Relaxed structures: Fm-3m CaF2(110) on F-43m LuNiSb(110)

4 cells of CaF2(110) on 3 of LuNiSb(110), with [1-10] along [1-1-2]; the film is strained by −1.1% and −1.1% in the plane and +1.0% along its normal. The learned potential PET-MAD placed the film on the substrate, for up to three pairs of terminations. DFT then relaxed up to 6 Å on each side of the interface, with the rest of the substrate held and the rest of the film rigid, and the same atoms of each slab alone.

The interface (40 Ca, 80 F, 33 Lu, 33 Ni and 33 Sb atoms), relaxed in r2SCAN+rVV10:
219
Lattice="4.3831 6.1986 0 -8.7661 6.1986 0 0 0 56" pbc="T T F"
Sb -4.384 3.116 6.77
Sb -0.001 3.116 6.77
Sb -4.384 9.315 6.77
Lu 0 0.015 6.857
Lu -4.383 6.213 6.857
Lu 0 6.213 6.857
Ni -2.191 4.602 7.006
Ni 2.192 4.602 7.006
Ni -2.191 10.8 7.006
Lu -2.192 3.095 9.036
Sb -6.575 6.21 9.046
Sb -2.192 6.21 9.046
Sb 2.191 6.21 9.046
Lu -6.575 9.293 9.036
Lu -2.192 9.293 9.036
Ni 0 1.529 9.061
Ni -4.383 7.728 9.061
Ni 0 7.728 9.061
Sb 0 3.094 11.245
Ni -6.575 4.648 11.24
Ni -2.192 4.648 11.24
Ni 2.191 4.648 11.24
Lu -4.383 6.194 11.247
Lu 0 6.194 11.247
Sb -4.383 9.293 11.245
Sb 0 9.293 11.245
Lu -4.383 12.393 11.247
Ni 0 1.55 13.43
Lu -2.192 3.099 13.43
Lu 2.192 3.099 13.43
Sb -6.575 6.199 13.43
Sb -2.192 6.199 13.43
Sb 2.192 6.199 13.43
Ni -4.383 7.748 13.43
Ni 0 7.748 13.43
Lu -2.191 9.298 13.43
Lu 0 0 15.622
Sb -4.383 3.099 15.622
Sb 0 3.099 15.622
Ni -6.575 4.649 15.622
Ni -2.192 4.649 15.622
Ni 2.192 4.649 15.622
Lu -4.383 6.199 15.622
Lu 0 6.199 15.622
Sb -4.383 9.298 15.622
Ni 0 1.55 17.813
Lu -2.192 3.099 17.813
Lu 2.192 3.099 17.813
Sb -6.575 6.199 17.813
Sb -2.192 6.199 17.813
Sb 2.192 6.199 17.813
Ni -4.383 7.748 17.813
Ni 0 7.748 17.813
Lu -2.191 9.298 17.813
Lu 0 0 20.005
Sb -4.383 3.099 20.005
Sb 0 3.099 20.005
Ni -6.575 4.649 20.005
Ni -2.192 4.649 20.005
Ni 2.192 4.649 20.005
Lu -4.383 6.199 20.005
Lu 0 6.199 20.005
Sb -4.383 9.298 20.005
Ni 0 1.55 22.196
Lu -2.192 3.099 22.196
Lu 2.192 3.099 22.196
Sb -6.575 6.199 22.196
Sb -2.192 6.199 22.196
Sb 2.192 6.199 22.196
Ni -4.383 7.748 22.196
Ni 0 7.748 22.196
Lu -2.191 9.298 22.196
Sb -0.003 3.091 24.371
Ni -6.572 4.653 24.382
Ni -2.189 4.659 24.363
Ni 2.188 4.652 24.373
Lu -4.384 6.194 24.389
Lu 0.004 6.203 24.39
Sb -4.381 9.293 24.379
Sb -0.004 9.297 24.382
Lu -4.386 12.388 24.401
Lu -2.191 3.09 26.541
Lu -6.581 9.27 26.54
Ni 0 1.496 26.557
Sb -6.568 6.219 26.618
Sb -2.167 6.202 26.564
Sb 2.151 6.223 26.623
Ni -4.377 7.709 26.555
Ni -0.01 7.712 26.581
Lu -2.194 9.294 26.568
Ni -2.176 4.536 28.509
Ni 2.155 4.527 28.515
Ni -2.171 10.811 28.606
Sb -0.021 3.06 28.766
Sb -4.372 3.163 28.799
Lu -4.269 6.226 28.791
Sb -4.392 9.284 28.784
Lu -4.423 12.285 28.783
Lu -0.098 6.284 28.99
F -2.007 6.48 30.041
F 3.723 5.947 30.92
F 0.84 6.407 30.933
F -4.436 6.49 31.035
Ca 1.856 4.46 31.369
Ca -2.813 8.063 31.401
Ca -0.342 1.808 31.678
Ca -5.068 4.495 31.67
F -2.856 10.304 31.74
F -6.926 8.42 31.765
F -0.323 3.965 31.921
F -0.779 8.58 32.035
F -1.696 2.201 33.486
F -3.686 4.03 33.474
F -1.77 6.809 33.521
Ca 0.507 7.687 33.517
F -3.836 8.484 33.498
F -5.9 10.211 33.48
Ca -1.494 4.618 33.644
F -5.917 5.511 33.589
F -8.222 6.942 33.579
Ca -5.987 7.791 33.63
F 0.667 5.502 33.701
Ca -3.741 10.861 33.651
F -0.48 8.512 35.43
Ca -0.51 1.527 35.514
F -0.478 3.823 35.511
Ca -4.826 4.649 35.49
Ca 1.725 4.677 35.504
F -4.861 6.982 35.532
Ca -2.674 7.71 35.46
F -7.045 8.538 35.487
F -2.66 10.055 35.489
F -2.652 5.387 35.572
F 1.712 7.005 35.559
F -4.849 11.609 35.553
F -1.56 2.311 37.444
F -3.767 3.872 37.445
Ca -1.568 4.641 37.446
F -5.943 5.41 37.444
F 0.631 5.41 37.444
F -8.15 6.971 37.445
F -1.575 6.971 37.445
Ca -5.951 7.74 37.446
Ca 0.623 7.74 37.446
F -3.752 8.51 37.444
F -5.958 10.07 37.445
Ca -3.76 10.839 37.446
Ca -0.472 1.541 39.384
F -0.479 3.872 39.383
Ca -4.856 4.641 39.384
Ca 1.719 4.641 39.384
F -2.656 5.41 39.383
F -4.863 6.971 39.383
F 1.712 6.971 39.383
Ca -2.664 7.74 39.384
F -7.039 8.51 39.383
F -0.464 8.51 39.383
F -2.671 10.07 39.383
F -4.848 11.609 39.383
F -1.56 2.311 41.322
F -3.767 3.872 41.322
Ca -1.568 4.641 41.323
F -5.943 5.41 41.322
F 0.631 5.41 41.322
F -8.15 6.971 41.322
F -1.575 6.971 41.322
Ca -5.951 7.74 41.323
Ca 0.623 7.74 41.323
F -3.752 8.51 41.322
F -5.958 10.07 41.322
Ca -3.76 10.839 41.323
Ca -0.472 1.541 43.261
F -0.479 3.872 43.261
Ca -4.856 4.641 43.261
Ca 1.719 4.641 43.261
F -2.656 5.41 43.26
F -4.863 6.971 43.261
F 1.712 6.971 43.261
Ca -2.664 7.74 43.261
F -7.039 8.51 43.26
F -0.464 8.51 43.26
F -2.671 10.07 43.261
F -4.848 11.609 43.26
F -1.554 2.308 45.21
F -3.764 3.872 45.21
Ca -1.566 4.64 45.179
F -5.938 5.408 45.21
F 0.637 5.408 45.21
F -8.148 6.971 45.21
F -1.573 6.971 45.21
Ca -5.949 7.739 45.179
Ca 0.626 7.74 45.179
F -3.746 8.507 45.21
F -5.956 10.071 45.21
Ca -3.757 10.839 45.179
F -0.47 3.868 47.115
F -2.658 5.414 47.118
F -4.853 6.967 47.115
F 1.721 6.967 47.115
F -7.041 8.513 47.118
F -0.467 8.513 47.118
F -2.662 10.066 47.115
F -4.85 11.612 47.118
Ca -0.469 1.54 47.215
Ca -4.852 4.639 47.215
Ca 1.722 4.639 47.215
Ca -2.661 7.739 47.215
Ca -1.562 4.639 48.914
Ca -5.945 7.739 48.914
Ca 0.63 7.739 48.914
Ca -3.753 10.838 48.914
F -1.603 2.345 49.096
F -3.706 3.833 49.096
F -5.986 5.444 49.096
F 0.589 5.445 49.096
F -8.089 6.932 49.096
F -1.514 6.932 49.096
F -3.794 8.544 49.096
F -5.897 10.031 49.096

The strained slab of Fm-3m CaF2(110) alone (40 Ca and 80 F atoms), relaxed in r2SCAN+rVV10:
120
Lattice="4.3831 6.1986 0 -8.7661 6.1986 0 0 0 30.72" pbc="T T F"
F 1.653 2.383 6.639
F -0.457 3.875 6.64
F -2.731 5.483 6.639
F 3.844 5.483 6.639
F -4.84 6.974 6.639
F 1.735 6.974 6.64
F -0.539 8.582 6.64
F -2.648 10.074 6.639
Ca -0.499 1.58 6.804
Ca -4.882 4.679 6.804
Ca 1.693 4.679 6.804
Ca -2.69 7.778 6.804
Ca -1.595 4.679 8.512
Ca -5.978 7.779 8.511
Ca 0.596 7.779 8.512
Ca -3.787 10.878 8.512
F -1.594 2.354 8.607
F -3.789 3.906 8.608
F -5.977 5.453 8.607
F 0.598 5.453 8.607
F -8.172 7.006 8.608
F -1.597 7.005 8.608
F -3.785 8.553 8.607
F -5.98 10.105 8.608
Ca -0.501 1.58 10.543
F -0.509 3.91 10.512
Ca -4.884 4.68 10.543
Ca 1.69 4.68 10.543
F -2.684 5.449 10.511
F -4.892 7.01 10.512
F 1.683 7.01 10.512
Ca -2.693 7.779 10.543
F -7.067 8.548 10.511
F -0.493 8.548 10.511
F -2.7 10.109 10.511
F -4.876 11.647 10.511
F -1.591 2.35 12.452
F -3.797 3.911 12.453
Ca -1.599 4.68 12.454
F -5.974 5.45 12.452
F 0.601 5.45 12.452
F -8.18 7.01 12.453
F -1.606 7.01 12.453
Ca -5.982 7.779 12.454
Ca 0.593 7.779 12.454
F -3.782 8.549 12.452
F -5.989 10.11 12.453
Ca -3.79 10.879 12.454
Ca -0.503 1.581 14.392
F -0.51 3.911 14.391
Ca -4.886 4.68 14.392
Ca 1.689 4.68 14.392
F -2.686 5.45 14.391
F -4.893 7.01 14.391
F 1.682 7.01 14.391
Ca -2.694 7.779 14.392
F -7.069 8.549 14.391
F -0.495 8.549 14.391
F -2.701 10.11 14.391
F -4.878 11.648 14.391
F -1.591 2.35 16.33
F -3.797 3.911 16.33
Ca -1.599 4.68 16.331
F -5.974 5.45 16.33
F 0.601 5.45 16.33
F -8.18 7.01 16.33
F -1.606 7.01 16.33
Ca -5.982 7.779 16.331
Ca 0.593 7.779 16.331
F -3.782 8.549 16.33
F -5.989 10.11 16.33
Ca -3.79 10.879 16.331
Ca -0.503 1.581 18.27
F -0.51 3.911 18.269
Ca -4.886 4.68 18.27
Ca 1.689 4.68 18.27
F -2.686 5.45 18.268
F -4.893 7.01 18.269
F 1.682 7.01 18.269
Ca -2.694 7.779 18.27
F -7.069 8.549 18.268
F -0.495 8.549 18.268
F -2.701 10.11 18.269
F -4.878 11.648 18.268
F -1.585 2.348 20.218
F -3.795 3.911 20.218
Ca -1.596 4.679 20.187
F -5.968 5.447 20.218
F 0.607 5.447 20.218
F -8.178 7.011 20.218
F -1.603 7.011 20.218
Ca -5.979 7.779 20.187
Ca 0.595 7.779 20.187
F -3.776 8.546 20.218
F -5.986 10.11 20.218
Ca -3.788 10.878 20.187
F -0.501 3.907 22.123
F -2.689 5.453 22.126
F -4.884 7.006 22.123
F 1.691 7.006 22.123
F -7.072 8.552 22.126
F -0.497 8.552 22.126
F -2.692 10.106 22.123
F -4.88 11.652 22.126
Ca -0.499 1.579 22.224
Ca -4.883 4.679 22.224
Ca 1.692 4.679 22.224
Ca -2.691 7.778 22.224
Ca -1.592 4.679 23.922
Ca -5.975 7.778 23.922
Ca 0.6 7.778 23.922
Ca -3.784 10.877 23.922
F -1.633 2.385 24.104
F -3.736 3.872 24.105
F -6.016 5.484 24.104
F 0.558 5.484 24.104
F -8.119 6.971 24.105
F -1.545 6.971 24.105
F -3.825 8.583 24.104
F -5.928 10.071 24.105
